Relaxed surfaces of KNbTi9Ga26O5 (I4mm)

Miller indices refer to the conventional cell with roughly a = 3.8 Å, c = 85.8 Å. A slab's termination, or an adsorbate's site, needn't be the most stable one. Unless it was free, the lattice is the bulk crystal's, which may come from another functional.

A (001) slab (26 Ga, 1 K, 1 Nb, 5 O and 9 Ti atoms), relaxed in RPBE with the first 32 atoms held:
42
Lattice="3.885 0 0 0 3.885 0 0 0 57.4494" pbc="T T F"
Nb 1.942 1.942 12.157
Ga 0 0 12.5
Ga 1.942 0 14.557
Ga 0 1.942 14.557
Ti 0 0 16.674
Ga 1.942 1.942 16.822
Ga 1.942 0 18.932
Ga 0 1.942 18.932
Ti 1.942 1.942 21.114
Ga 0 0 21.176
Ga 1.942 0 23.35
Ga 0 1.942 23.35
Ti 0 0 25.551
Ga 1.942 1.942 25.57
Ga 1.942 0 27.771
Ga 0 1.942 27.771
Ga 0 0 29.977
Ti 1.942 1.942 29.983
Ga 1.942 0 32.191
Ga 0 1.942 32.191
Ti 0 0 34.418
Ga 1.942 1.942 34.382
Ga 1.942 0 36.609
Ga 0 1.942 36.609
Ga 0 0 38.771
Ti 1.942 1.942 38.857
Ga 1.942 0 41.028
Ga 0 1.942 41.028
Ga 1.942 1.942 43.074
Ti 0 0 43.344
Ga 1.942 0 45.353
Ga 0 1.942 45.353
Ti 0 0 8.02
O 1.942 0 8.061
O 0 1.942 8.061
Ga 1.942 0 10.148
Ga 0 1.942 10.148
O 1.942 0 47.372
O 0 1.942 47.372
Ti 1.942 1.942 47.819
O 1.942 1.942 49.573
K 0 0 49.824

A (001) slab with H added as an adsorbate (52 Ga, 1 H, 2 K, 2 Nb, 10 O and 18 Ti atoms), relaxed in RPBE with the first 74 atoms held:
85
Lattice="3.885 3.885 0 -3.885 3.885 0 0 0 57.4494" pbc="T T F"
K 0 0 6.376
K 0 3.885 6.376
O -1.942 1.942 6.627
O 1.942 1.942 6.627
Ti -1.942 1.942 8.38
Ti 1.942 1.942 8.38
O 0 1.942 8.827
O -1.942 3.885 8.827
O 1.942 3.885 8.827
O 0 5.827 8.827
Ga 0 1.942 10.847
Ga -1.942 3.885 10.847
Ga 1.942 3.885 10.847
Ga 0 5.827 10.847
Ti 0 0 12.855
Ti 0 3.885 12.855
Ga -1.942 1.942 13.126
Ga 1.942 1.942 13.126
Ga 0 1.942 15.171
Ga -1.942 3.885 15.171
Ga 1.942 3.885 15.171
Ga 0 5.827 15.171
Ti -1.942 1.942 17.342
Ti 1.942 1.942 17.342
Ga 0 0 17.428
Ga 0 3.885 17.428
Ga 0 1.942 19.59
Ga -1.942 3.885 19.59
Ga 1.942 3.885 19.59
Ga 0 5.827 19.59
Ti 0 0 21.782
Ga -1.942 1.942 21.817
Ga 1.942 1.942 21.817
Ti 0 3.885 21.782
Ga 0 1.942 24.009
Ga -1.942 3.885 24.009
Ga 1.942 3.885 24.009
Ga 0 5.827 24.009
Ga 0 0 26.222
Ti -1.942 1.942 26.216
Ti 1.942 1.942 26.216
Ga 0 3.885 26.222
Ga 0 1.942 28.428
Ga -1.942 3.885 28.428
Ga 1.942 3.885 28.428
Ga 0 5.827 28.428
Ti 0 0 30.648
Ga -1.942 1.942 30.629
Ga 1.942 1.942 30.629
Ti 0 3.885 30.648
Ga 0 1.942 32.849
Ga -1.942 3.885 32.849
Ga 1.942 3.885 32.849
Ga 0 5.827 32.849
Ga 0 0 35.023
Ga 0 3.885 35.023
Ti -1.942 1.942 35.086
Ti 1.942 1.942 35.086
Ga 0 1.942 37.268
Ga -1.942 3.885 37.268
Ga 1.942 3.885 37.268
Ga 0 5.827 37.268
Ga -1.942 1.942 39.378
Ga 1.942 1.942 39.378
Ti 0 0 39.525
Ti 0 3.885 39.525
Ga 0 1.942 41.642
Ga -1.942 3.885 41.642
Ga 1.942 3.885 41.642
Ga 0 5.827 41.642
Ga 0 0 43.7
Ga 0 3.885 43.7
Nb -1.942 1.942 44.043
Nb 1.942 1.942 44.043
Ga -0.002 2.053 46.077
Ga -2.043 3.898 46.113
Ga 1.989 3.909 46.131
Ga -0.009 5.77 46.081
O -1.997 3.8 48.222
O 2.056 3.85 48.169
Ti -0.018 7.166 48.353
Ti -0.077 3.957 48.54
O -0.069 5.647 49.338
O 0.134 2.552 49.737
H 1.03 2.334 50.045

A (001) slab with H added as an adsorbate (52 Ga, 1 H, 2 K, 2 Nb, 10 O and 18 Ti atoms), relaxed in RPBE with the first 74 atoms held:
85
Lattice="3.885 3.885 0 -3.885 3.885 0 0 0 57.4494" pbc="T T F"
K 0 0 6.376
K 0 3.885 6.376
O -1.942 1.942 6.627
O 1.942 1.942 6.627
Ti -1.942 1.942 8.38
Ti 1.942 1.942 8.38
O 0 1.942 8.827
O -1.942 3.885 8.827
O 1.942 3.885 8.827
O 0 5.827 8.827
Ga 0 1.942 10.847
Ga -1.942 3.885 10.847
Ga 1.942 3.885 10.847
Ga 0 5.827 10.847
Ti 0 0 12.855
Ti 0 3.885 12.855
Ga -1.942 1.942 13.126
Ga 1.942 1.942 13.126
Ga 0 1.942 15.171
Ga -1.942 3.885 15.171
Ga 1.942 3.885 15.171
Ga 0 5.827 15.171
Ti -1.942 1.942 17.342
Ti 1.942 1.942 17.342
Ga 0 0 17.428
Ga 0 3.885 17.428
Ga 0 1.942 19.59
Ga -1.942 3.885 19.59
Ga 1.942 3.885 19.59
Ga 0 5.827 19.59
Ti 0 0 21.782
Ga -1.942 1.942 21.817
Ga 1.942 1.942 21.817
Ti 0 3.885 21.782
Ga 0 1.942 24.009
Ga -1.942 3.885 24.009
Ga 1.942 3.885 24.009
Ga 0 5.827 24.009
Ga 0 0 26.222
Ti -1.942 1.942 26.216
Ti 1.942 1.942 26.216
Ga 0 3.885 26.222
Ga 0 1.942 28.428
Ga -1.942 3.885 28.428
Ga 1.942 3.885 28.428
Ga 0 5.827 28.428
Ti 0 0 30.648
Ga -1.942 1.942 30.629
Ga 1.942 1.942 30.629
Ti 0 3.885 30.648
Ga 0 1.942 32.849
Ga -1.942 3.885 32.849
Ga 1.942 3.885 32.849
Ga 0 5.827 32.849
Ga 0 0 35.023
Ga 0 3.885 35.023
Ti -1.942 1.942 35.086
Ti 1.942 1.942 35.086
Ga 0 1.942 37.268
Ga -1.942 3.885 37.268
Ga 1.942 3.885 37.268
Ga 0 5.827 37.268
Ga -1.942 1.942 39.378
Ga 1.942 1.942 39.378
Ti 0 0 39.525
Ti 0 3.885 39.525
Ga 0 1.942 41.642
Ga -1.942 3.885 41.642
Ga 1.942 3.885 41.642
Ga 0 5.827 41.642
Ga 0 0 43.7
Ga 0 3.885 43.7
Nb -1.942 1.942 44.043
Nb 1.942 1.942 44.043
Ga -1.942 3.885 46.043
Ga 0 1.942 46.111
Ga 1.942 3.885 46.081
Ga 0 5.827 46.111
O 0 1.942 48.152
O 0 5.827 48.152
Ti 0.215 3.885 48.418
Ti 3.67 3.885 48.418
O -1.942 3.885 49.182
O 1.942 3.885 49.177
H -1.942 3.885 50.154

A (001) slab (52 Ga, 2 K, 2 Nb, 10 O and 18 Ti atoms), relaxed in RPBE with the first 74 atoms held:
84
Lattice="3.885 3.885 0 -3.885 3.885 0 0 0 57.4494" pbc="T T F"
K 0 0 6.376
K 0 3.885 6.376
O -1.942 1.942 6.627
O 1.942 1.942 6.627
Ti -1.942 1.942 8.38
Ti 1.942 1.942 8.38
O 0 1.942 8.827
O -1.942 3.885 8.827
O 1.942 3.885 8.827
O 0 5.827 8.827
Ga 0 1.942 10.847
Ga -1.942 3.885 10.847
Ga 1.942 3.885 10.847
Ga 0 5.827 10.847
Ti 0 0 12.855
Ti 0 3.885 12.855
Ga -1.942 1.942 13.126
Ga 1.942 1.942 13.126
Ga 0 1.942 15.171
Ga -1.942 3.885 15.171
Ga 1.942 3.885 15.171
Ga 0 5.827 15.171
Ti -1.942 1.942 17.342
Ti 1.942 1.942 17.342
Ga 0 0 17.428
Ga 0 3.885 17.428
Ga 0 1.942 19.59
Ga -1.942 3.885 19.59
Ga 1.942 3.885 19.59
Ga 0 5.827 19.59
Ti 0 0 21.782
Ga -1.942 1.942 21.817
Ga 1.942 1.942 21.817
Ti 0 3.885 21.782
Ga 0 1.942 24.009
Ga -1.942 3.885 24.009
Ga 1.942 3.885 24.009
Ga 0 5.827 24.009
Ga 0 0 26.222
Ti -1.942 1.942 26.216
Ti 1.942 1.942 26.216
Ga 0 3.885 26.222
Ga 0 1.942 28.428
Ga -1.942 3.885 28.428
Ga 1.942 3.885 28.428
Ga 0 5.827 28.428
Ti 0 0 30.648
Ga -1.942 1.942 30.629
Ga 1.942 1.942 30.629
Ti 0 3.885 30.648
Ga 0 1.942 32.849
Ga -1.942 3.885 32.849
Ga 1.942 3.885 32.849
Ga 0 5.827 32.849
Ga 0 0 35.023
Ga 0 3.885 35.023
Ti -1.942 1.942 35.086
Ti 1.942 1.942 35.086
Ga 0 1.942 37.268
Ga -1.942 3.885 37.268
Ga 1.942 3.885 37.268
Ga 0 5.827 37.268
Ga -1.942 1.942 39.378
Ga 1.942 1.942 39.378
Ti 0 0 39.525
Ti 0 3.885 39.525
Ga 0 1.942 41.642
Ga -1.942 3.885 41.642
Ga 1.942 3.885 41.642
Ga 0 5.827 41.642
Ga 0 0 43.7
Ga 0 3.885 43.7
Nb -1.942 1.942 44.043
Nb 1.942 1.942 44.043
Ga -0.001 2.118 46.03
Ga 0 5.899 46.028
Ga -1.952 3.955 46.145
Ga 1.951 3.955 46.144
O -2.063 3.833 48.116
O 2.058 3.831 48.116
Ti -0.003 7.177 48.484
Ti -0.004 3.767 48.623
O -0.003 5.637 49.293
O -0.007 2.468 49.636

A (001) slab with OH added as an adsorbate (52 Ga, 1 H, 2 K, 2 Nb, 11 O and 18 Ti atoms), relaxed in RPBE with the first 74 atoms held:
86
Lattice="3.885 3.885 0 -3.885 3.885 0 0 0 57.4494" pbc="T T F"
K 0 0 6.376
K 0 3.885 6.376
O -1.942 1.942 6.627
O 1.942 1.942 6.627
Ti -1.942 1.942 8.38
Ti 1.942 1.942 8.38
O 0 1.942 8.827
O -1.942 3.885 8.827
O 1.942 3.885 8.827
O 0 5.827 8.827
Ga 0 1.942 10.847
Ga -1.942 3.885 10.847
Ga 1.942 3.885 10.847
Ga 0 5.827 10.847
Ti 0 0 12.855
Ti 0 3.885 12.855
Ga -1.942 1.942 13.126
Ga 1.942 1.942 13.126
Ga 0 1.942 15.171
Ga -1.942 3.885 15.171
Ga 1.942 3.885 15.171
Ga 0 5.827 15.171
Ti -1.942 1.942 17.342
Ti 1.942 1.942 17.342
Ga 0 0 17.428
Ga 0 3.885 17.428
Ga 0 1.942 19.59
Ga -1.942 3.885 19.59
Ga 1.942 3.885 19.59
Ga 0 5.827 19.59
Ti 0 0 21.782
Ga -1.942 1.942 21.817
Ga 1.942 1.942 21.817
Ti 0 3.885 21.782
Ga 0 1.942 24.009
Ga -1.942 3.885 24.009
Ga 1.942 3.885 24.009
Ga 0 5.827 24.009
Ga 0 0 26.222
Ti -1.942 1.942 26.216
Ti 1.942 1.942 26.216
Ga 0 3.885 26.222
Ga 0 1.942 28.428
Ga -1.942 3.885 28.428
Ga 1.942 3.885 28.428
Ga 0 5.827 28.428
Ti 0 0 30.648
Ga -1.942 1.942 30.629
Ga 1.942 1.942 30.629
Ti 0 3.885 30.648
Ga 0 1.942 32.849
Ga -1.942 3.885 32.849
Ga 1.942 3.885 32.849
Ga 0 5.827 32.849
Ga 0 0 35.023
Ga 0 3.885 35.023
Ti -1.942 1.942 35.086
Ti 1.942 1.942 35.086
Ga 0 1.942 37.268
Ga -1.942 3.885 37.268
Ga 1.942 3.885 37.268
Ga 0 5.827 37.268
Ga -1.942 1.942 39.378
Ga 1.942 1.942 39.378
Ti 0 0 39.525
Ti 0 3.885 39.525
Ga 0 1.942 41.642
Ga -1.942 3.885 41.642
Ga 1.942 3.885 41.642
Ga 0 5.827 41.642
Ga 0 0 43.7
Ga 0 3.885 43.7
Nb -1.942 1.942 44.043
Nb 1.942 1.942 44.043
Ga 0.014 2.043 45.907
Ga -2.148 3.872 46.067
Ga 2.139 3.883 46.096
Ga -0.019 5.707 46.141
O -0.073 2.436 47.828
O 2.36 3.974 48.043
O -0.19 5.378 48.088
Ti -1.074 3.949 48.566
Ti -0.386 1.022 48.998
O -2.651 4.235 49.511
O -1.026 2.28 50.281
H -1.941 2.453 50.557

A (001) slab with OH added as an adsorbate (52 Ga, 1 H, 2 K, 2 Nb, 11 O and 18 Ti atoms), relaxed in RPBE with the first 74 atoms held:
86
Lattice="3.885 3.885 0 -3.885 3.885 0 0 0 57.4494" pbc="T T F"
K 0 0 6.376
K 0 3.885 6.376
O -1.942 1.942 6.627
O 1.942 1.942 6.627
Ti -1.942 1.942 8.38
Ti 1.942 1.942 8.38
O 0 1.942 8.827
O -1.942 3.885 8.827
O 1.942 3.885 8.827
O 0 5.827 8.827
Ga 0 1.942 10.847
Ga -1.942 3.885 10.847
Ga 1.942 3.885 10.847
Ga 0 5.827 10.847
Ti 0 0 12.855
Ti 0 3.885 12.855
Ga -1.942 1.942 13.126
Ga 1.942 1.942 13.126
Ga 0 1.942 15.171
Ga -1.942 3.885 15.171
Ga 1.942 3.885 15.171
Ga 0 5.827 15.171
Ti -1.942 1.942 17.342
Ti 1.942 1.942 17.342
Ga 0 0 17.428
Ga 0 3.885 17.428
Ga 0 1.942 19.59
Ga -1.942 3.885 19.59
Ga 1.942 3.885 19.59
Ga 0 5.827 19.59
Ti 0 0 21.782
Ga -1.942 1.942 21.817
Ga 1.942 1.942 21.817
Ti 0 3.885 21.782
Ga 0 1.942 24.009
Ga -1.942 3.885 24.009
Ga 1.942 3.885 24.009
Ga 0 5.827 24.009
Ga 0 0 26.222
Ti -1.942 1.942 26.216
Ti 1.942 1.942 26.216
Ga 0 3.885 26.222
Ga 0 1.942 28.428
Ga -1.942 3.885 28.428
Ga 1.942 3.885 28.428
Ga 0 5.827 28.428
Ti 0 0 30.648
Ga -1.942 1.942 30.629
Ga 1.942 1.942 30.629
Ti 0 3.885 30.648
Ga 0 1.942 32.849
Ga -1.942 3.885 32.849
Ga 1.942 3.885 32.849
Ga 0 5.827 32.849
Ga 0 0 35.023
Ga 0 3.885 35.023
Ti -1.942 1.942 35.086
Ti 1.942 1.942 35.086
Ga 0 1.942 37.268
Ga -1.942 3.885 37.268
Ga 1.942 3.885 37.268
Ga 0 5.827 37.268
Ga -1.942 1.942 39.378
Ga 1.942 1.942 39.378
Ti 0 0 39.525
Ti 0 3.885 39.525
Ga 0 1.942 41.642
Ga -1.942 3.885 41.642
Ga 1.942 3.885 41.642
Ga 0 5.827 41.642
Ga 0 0 43.7
Ga 0 3.885 43.7
Nb -1.942 1.942 44.043
Nb 1.942 1.942 44.043
Ga 0 1.917 46.049
Ga -1.964 3.885 46.043
Ga 1.978 3.886 46.063
Ga -0.001 5.853 46.053
O -0.016 1.941 48.07
O -1.973 3.885 48.071
Ti 0.024 3.891 48.121
O 1.938 3.885 48.109
O -0.016 5.832 48.077
Ti -3.854 3.893 48.527
O 3.85 3.896 50.362
H 3.049 3.87 50.908

A (001) slab (52 Ga, 2 K, 2 Nb, 10 O and 18 Ti atoms), relaxed in RPBE with the first 74 atoms held:
84
Lattice="3.885 3.885 0 -3.885 3.885 0 0 0 57.4494" pbc="T T F"
K 0 0 6.376
K 0 3.885 6.376
O -1.942 1.942 6.627
O 1.942 1.942 6.627
Ti -1.942 1.942 8.38
Ti 1.942 1.942 8.38
O 0 1.942 8.827
O -1.942 3.885 8.827
O 1.942 3.885 8.827
O 0 5.827 8.827
Ga 0 1.942 10.847
Ga -1.942 3.885 10.847
Ga 1.942 3.885 10.847
Ga 0 5.827 10.847
Ti 0 0 12.855
Ti 0 3.885 12.855
Ga -1.942 1.942 13.126
Ga 1.942 1.942 13.126
Ga 0 1.942 15.171
Ga -1.942 3.885 15.171
Ga 1.942 3.885 15.171
Ga 0 5.827 15.171
Ti -1.942 1.942 17.342
Ti 1.942 1.942 17.342
Ga 0 0 17.428
Ga 0 3.885 17.428
Ga 0 1.942 19.59
Ga -1.942 3.885 19.59
Ga 1.942 3.885 19.59
Ga 0 5.827 19.59
Ti 0 0 21.782
Ga -1.942 1.942 21.817
Ga 1.942 1.942 21.817
Ti 0 3.885 21.782
Ga 0 1.942 24.009
Ga -1.942 3.885 24.009
Ga 1.942 3.885 24.009
Ga 0 5.827 24.009
Ga 0 0 26.222
Ti -1.942 1.942 26.216
Ti 1.942 1.942 26.216
Ga 0 3.885 26.222
Ga 0 1.942 28.428
Ga -1.942 3.885 28.428
Ga 1.942 3.885 28.428
Ga 0 5.827 28.428
Ti 0 0 30.648
Ga -1.942 1.942 30.629
Ga 1.942 1.942 30.629
Ti 0 3.885 30.648
Ga 0 1.942 32.849
Ga -1.942 3.885 32.849
Ga 1.942 3.885 32.849
Ga 0 5.827 32.849
Ga 0 0 35.023
Ga 0 3.885 35.023
Ti -1.942 1.942 35.086
Ti 1.942 1.942 35.086
Ga 0 1.942 37.268
Ga -1.942 3.885 37.268
Ga 1.942 3.885 37.268
Ga 0 5.827 37.268
Ga -1.942 1.942 39.378
Ga 1.942 1.942 39.378
Ti 0 0 39.525
Ti 0 3.885 39.525
Ga 0 1.942 41.642
Ga -1.942 3.885 41.642
Ga 1.942 3.885 41.642
Ga 0 5.827 41.642
Ga 0 0 43.7
Ga 0 3.885 43.7
Nb -1.942 1.942 44.043
Nb 1.942 1.942 44.043
Ga -0.003 1.937 46.051
Ga -1.941 3.887 46.054
Ga 1.93 3.885 46.052
Ga -0.001 5.836 46.051
O -0.01 1.946 48.133
O -1.947 3.892 48.147
O 1.937 3.885 48.138
O -0.003 5.831 48.134
Ti -0.003 0.004 48.179
Ti -0.004 3.889 48.179
